Relaxed point defects in Tl3Pd5 (Pmma)

Each is one defect in a periodic cell, named by the atoms that it adds and removes. Nearby atoms may have rearranged, and its site needn't be the most stable one. Unless it was free, the lattice is the bulk crystal's, which may come from another functional.

One Pd vacancy (Pd39Tl24), relaxed in r2SCAN:
63
Lattice="-5.66 0 7.8308 0 0 15.6615 0 13.3431 31.323" pbc="T T T"
Pd -1.406 0 2.633
Tl -1.403 0 5.395
Pd -2.825 0 7.821
Pd -0.002 0 7.838
Tl -1.425 2.229 8.902
Tl -4.245 0 10.254
Pd -1.424 0 10.463
Pd -0.001 2.138 11.744
Pd -2.846 2.156 11.72
Pd -4.245 0 13.018
Tl -1.427 0 13.226
Tl -1.423 4.092 13.229
Tl -4.245 2.221 14.603
Pd -2.828 0 15.669
Pd -0.005 0 15.652
Pd -2.832 4.454 15.668
Pd -0.011 4.454 15.654
Tl -1.405 2.229 16.733
Tl -4.245 0 18.095
Tl -4.245 4.127 18.121
Pd -1.399 4.397 18.376
Pd -2.829 2.138 19.575
Pd -4.245 4.426 20.815
Pd -4.245 0 20.869
Tl -1.407 4.092 21.059
Pd -1.434 6.672 22.027
Tl -4.245 2.229 22.439
Tl -4.245 6.672 22.358
Pd -2.819 4.454 23.484
Tl -1.454 6.672 24.784
Tl -4.245 4.413 25.895
Pd -1.431 4.397 26.207
Pd -1.431 8.947 26.207
Pd -5.644 2.156 27.381
Pd -5.659 6.672 27.379
Pd -2.831 6.672 27.379
Pd -0.001 11.205 27.405
Pd -4.245 4.382 28.598
Pd -4.245 8.961 28.598
Tl -1.423 9.251 28.89
Pd -1.396 6.672 29.858
Tl -4.245 6.672 30.013
Pd -5.658 4.454 31.329
Pd -5.658 8.89 31.329
Pd -2.832 8.89 31.329
Pd -0.011 8.889 31.315
Tl -1.405 11.114 32.395
Tl -1.376 6.672 32.614
Pd -4.245 6.672 32.76
Tl -4.245 9.216 33.783
Pd -1.399 8.947 34.038
Pd -5.652 6.672 35.233
Pd -2.838 6.672 35.233
Pd -2.829 11.205 35.236
Pd -4.245 8.917 36.476
Tl -1.407 9.251 36.721
Tl -4.245 11.114 38.1
Pd -2.819 8.889 39.146
Tl -1.425 11.114 40.225
Tl -4.245 8.93 41.557
Pd -5.644 11.187 43.043
Pd -2.846 11.187 43.043
Tl -4.245 11.122 45.926
